Relaxed point defects in Sc3Sb2Mg4N9 (C2/m)

Each is one defect in a periodic cell, named by the atoms that it adds and removes. Nearby atoms may have rearranged, and its site needn't be the most stable one. Unless it was free, the lattice is the bulk crystal's, which may come from another functional.

Zn in place of one Sc atom (Mg16N36Sb8Sc11Zn, charge +1), loosely relaxed in r2SCAN+rVV10:
72
Lattice="-2.7047 4.7247 -7.6072 -2.7047 -4.7247 -7.6072 -10.8494 0 -0.0271" pbc="T T T"
N -7.26 0.018 -13.952
N -12.705 0.007 -13.94
Mg -11.709 -1.549 -12.661
Sb -14.444 -0.006 -12.664
Sb -9.03 0.01 -12.687
Mg -11.722 1.549 -12.667
Mg -6.32 1.577 -12.668
Mg -6.323 -1.554 -12.649
N -13.561 -1.435 -11.351
N -8.118 -1.442 -11.414
N -10.828 0.007 -11.418
N -8.112 1.448 -11.402
N -5.365 -0.008 -11.328
N -13.562 1.415 -11.334
Mg -4.55 -1.668 -10.191
Mg -9.909 -1.576 -10.185
Mg -9.926 1.583 -10.18
Mg -4.581 1.671 -10.235
Sb -12.546 -0.016 -10.093
Sb -7.204 0.003 -10.138
N -3.643 -3.222 -8.959
N -11.683 -1.568 -8.976
N -9.039 -3.195 -8.928
N -6.307 -1.523 -8.925
N -8.96 0.006 -8.872
N -6.306 1.525 -8.925
N -11.72 1.585 -8.944
N -9.05 3.204 -8.928
N -3.646 3.201 -8.948
N -3.183 -0.056 -8.328
Sc -10.84 0 -7.692
Sc -13.552 -4.663 -7.635
Sc -8.13 -4.714 -7.618
Sc -10.862 -3.094 -7.643
Sc -5.402 -3.105 -7.606
Zn -2.738 -1.912 -7.582
Sc -8.125 -1.596 -7.622
Sc -5.418 -0.006 -7.55
Sc -8.125 1.601 -7.621
Sc -13.546 1.838 -7.629
Sc -5.439 3.149 -7.609
Sc -10.818 3.153 -7.634
N -13.065 -0.063 -6.931
N -7.289 0.007 -6.369
N -12.604 -3.223 -6.279
N -7.208 -3.194 -6.315
N -4.561 -1.57 -6.266
N -9.944 -1.521 -6.318
N -9.94 1.527 -6.317
N -4.529 1.586 -6.303
N -12.606 3.205 -6.288
N -7.204 3.207 -6.311
Mg -11.701 -1.667 -5.051
Mg -6.341 -1.576 -5.057
Sb -9.05 0.003 -5.106
Sb -3.713 -0.013 -5.146
Mg -6.326 1.585 -5.065
Mg -11.666 1.676 -5.007
N -2.694 -1.429 -3.893
N -10.895 -0.009 -3.913
N -2.69 1.418 -3.905
N -8.142 -1.439 -3.831
N -5.425 0.004 -3.823
N -8.134 1.446 -3.837
Mg -9.93 -1.558 -2.588
Mg -4.544 -1.55 -2.577
Sb -7.224 0.012 -2.55
Sb -1.804 -0.003 -2.577
Mg -4.529 1.547 -2.578
Mg -9.932 1.582 -2.568
N -8.994 0.011 -1.291
N -3.546 0.004 -1.304

Zn in place of one Sc atom (Mg16N36Sb8Sc11Zn, atomic moments summing to 0.7 μB), loosely relaxed in r2SCAN+rVV10:
72
Lattice="-2.7047 4.7247 -7.6072 -2.7047 -4.7247 -7.6072 -10.8494 0 -0.0271" pbc="T T T"
N -12.696 -0.002 -13.973
N -7.276 0.007 -13.958
Mg -11.73 -1.563 -12.668
Mg -6.305 -1.567 -12.659
Sb -14.459 -0.008 -12.699
Sb -9.034 -0.002 -12.689
Mg -11.736 1.557 -12.669
Mg -6.287 1.572 -12.68
N -13.561 -1.457 -11.439
N -8.128 -1.455 -11.423
N -10.839 -0.007 -11.415
N -5.415 -0.01 -11.401
N -13.543 1.439 -11.422
N -8.119 1.445 -11.416
Mg -12.681 -3.146 -10.163
Mg -9.937 -1.567 -10.177
Sb -12.654 -0.007 -10.151
Sb -7.202 -0.008 -10.153
Mg -9.948 1.554 -10.169
Mg -4.518 1.559 -10.17
Mg -4.505 -1.576 -10.146
N -3.655 -3.225 -8.958
N -9.067 -3.192 -8.928
N -11.799 -1.532 -8.933
N -6.34 -1.539 -8.912
N -8.97 -0.009 -8.882
N -3.547 0.015 -8.886
N -11.772 1.527 -8.921
N -6.346 1.524 -8.917
N -9.068 3.191 -8.924
N -3.634 3.185 -8.906
Sc -8.131 -4.721 -7.618
Sc -2.708 -4.672 -7.604
Sc -10.889 -3.111 -7.618
Sc -5.38 -3.117 -7.619
Sc -8.131 -1.593 -7.617
Zn -2.715 -1.514 -7.61
Sc -10.876 -0.011 -7.615
Sc -5.374 -0.01 -7.634
Sc -8.126 1.58 -7.619
Sc -2.708 1.62 -7.61
Sc -10.847 3.138 -7.62
Sc -5.421 3.133 -7.614
N -7.287 -0.007 -6.351
N -12.608 -3.232 -6.286
N -7.191 -3.191 -6.305
N -9.925 -1.54 -6.318
N -4.454 -1.535 -6.3
N -12.707 0.004 -6.327
N -9.915 1.524 -6.32
N -4.483 1.525 -6.312
N -12.63 3.181 -6.327
N -7.2 3.191 -6.307
Mg -11.763 -1.584 -5.086
Mg -6.322 -1.566 -5.055
Sb -9.051 -0.008 -5.087
Sb -3.624 -0.014 -5.074
Mg -11.733 1.584 -5.06
Mg -6.313 1.556 -5.068
N -8.144 -1.452 -3.812
N -2.712 -1.462 -3.793
N -10.846 -0.008 -3.84
N -5.427 -0.008 -3.814
N -8.138 1.448 -3.814
N -2.715 1.438 -3.817
Mg -9.96 -1.573 -2.576
Mg -4.537 -1.572 -2.559
Mg -4.525 1.553 -2.563
Sb -7.228 0.001 -2.542
Sb -1.808 -0.012 -2.532
N -8.993 0.006 -1.283
N -3.564 -0.006 -1.266

Zn in place of one Sc atom (Mg32N72Sb16Sc23Zn, charge -1), relaxed in r2SCAN+rVV10:
144
Lattice="0.0077 9.4493 -7.6004 -0.0077 9.4493 7.6004 10.8572 0 -7.5734" pbc="T T T"
Mg 9.961 7.917 -12.64
Mg 9.962 10.983 -12.64
N 8.14 7.992 -11.364
N 10.849 9.449 -11.363
N 8.138 10.906 -11.364
Mg 9.042 6.289 -10.134
Mg 6.334 7.881 -10.132
Sb 3.646 9.449 -10.136
Sb 9.06 9.449 -10.112
Mg 6.334 11.017 -10.132
Mg 9.042 12.609 -10.134
N 7.218 6.251 -8.884
N 4.516 7.911 -8.895
N 9.927 7.915 -8.876
N 1.934 9.449 -8.906
N 4.515 10.987 -8.897
N 9.927 10.983 -8.877
N 7.219 12.648 -8.884
N 10.014 4.712 -8.836
N 7.303 9.449 -8.841
N 10.014 14.186 -8.836
Sc 8.148 4.712 -7.583
Sc 5.424 6.321 -7.589
Sc 2.69 7.887 -7.609
Sc 8.145 7.853 -7.58
Sc 5.428 9.449 -7.592
Sc 2.69 11.012 -7.607
Sc 8.145 11.046 -7.578
Sc 5.425 12.578 -7.589
Sc 8.149 14.187 -7.583
N 9.078 3.182 -6.27
N 6.278 4.723 -6.322
N 9.074 6.249 -6.273
N 3.651 6.256 -6.282
N 0.941 7.924 -6.274
N 6.363 7.918 -6.277
N 3.563 9.45 -6.339
N 8.988 9.45 -6.316
N 0.939 10.974 -6.275
N 6.362 10.981 -6.278
N 3.651 12.643 -6.282
N 9.075 12.65 -6.273
N 6.277 14.176 -6.322
N 9.076 15.717 -6.27
Sb 4.518 4.725 -5.056
Sb 1.788 9.449 -5.077
Sb 4.518 14.173 -5.056
Mg 7.246 3.157 -5.027
Sb 9.947 4.715 -5.043
Mg 1.821 6.29 -5.041
Mg 7.247 6.286 -5.03
Mg 4.528 7.889 -5.04
Mg 9.961 7.885 -5.02
Sb 7.23 9.449 -5.045
Mg 4.529 11.01 -5.04
Mg 9.962 11.014 -5.02
Mg 1.82 12.608 -5.041
Mg 7.247 12.614 -5.029
Sb 9.948 14.184 -5.043
Mg 7.246 15.742 -5.028
N 5.428 0 -3.787
N 5.429 3.273 -3.787
N 2.715 4.724 -3.792
N 8.141 4.724 -3.782
N 0.004 6.177 -3.792
N 5.427 6.177 -3.787
N 10.85 6.177 -3.781
N 2.715 8.002 -3.794
N 8.143 8.002 -3.78
N 5.428 9.449 -3.787
N 2.712 10.897 -3.794
N 8.141 10.897 -3.78
N 0.006 12.721 -3.792
N 5.429 12.721 -3.787
N 10.852 12.721 -3.781
N 2.715 14.175 -3.792
N 8.141 14.175 -3.782
N 5.427 15.626 -3.787
Mg 0.894 7.885 -2.554
Mg 0.895 11.013 -2.554
Mg 3.61 3.157 -2.546
Sb 0.908 4.715 -2.53
Sb 6.338 4.725 -2.517
Mg 3.609 6.285 -2.544
Mg 9.036 6.29 -2.533
Mg 6.327 7.888 -2.533
Sb 3.626 9.449 -2.528
Sb 9.068 9.449 -2.497
Mg 6.328 11.01 -2.533
Mg 3.609 12.613 -2.544
Mg 9.035 12.608 -2.533
Sb 0.908 14.184 -2.53
Sb 6.338 14.173 -2.517
Mg 3.61 15.742 -2.546
N 1.779 3.181 -1.303
N 4.578 4.722 -1.251
N 1.781 6.249 -1.301
N 7.205 6.256 -1.291
N 4.493 7.918 -1.296
N 9.916 7.924 -1.299
N 1.868 9.449 -1.257
N 4.493 10.981 -1.296
N 9.915 10.974 -1.299
N 1.782 12.649 -1.301
N 7.205 12.642 -1.291
N 4.578 14.176 -1.252
N 1.778 15.717 -1.304
N 7.293 9.449 -1.235
Zn 0.001 0 -0.001
Sc -0.001 3.07 0
Sc 2.707 4.712 0.009
Sc -0.001 6.301 0.001
Sc 5.431 6.321 0.016
Sc 2.711 7.853 0.005
Sc 8.166 7.887 0.034
Sc -0.001 9.449 0
Sc 5.428 9.45 0.018
Sc 2.711 11.045 0.006
Sc 8.166 11.011 0.035
Sc -0.001 12.598 -0.001
Sc 5.432 12.578 0.015
Sc 2.708 14.187 0.009
Sc -0.001 15.829 0
N 0.841 4.712 1.262
N 3.637 6.251 1.311
N 0.929 7.916 1.303
N 6.34 7.911 1.323
N 3.553 9.45 1.267
N 8.92 9.449 1.333
N 0.928 10.984 1.303
N 6.339 10.988 1.322
N 3.638 12.648 1.311
N 0.842 14.187 1.263
Sb 1.796 9.45 2.539
Mg 1.814 6.289 2.56
Mg 4.521 7.881 2.559
Sb 7.209 9.449 2.562
Mg 4.522 11.018 2.558
Mg 1.814 12.61 2.56
N 2.718 7.992 3.791
N 0.006 9.449 3.789
N 2.716 10.906 3.791
Mg 0.894 7.916 5.066
Mg 0.895 10.983 5.066
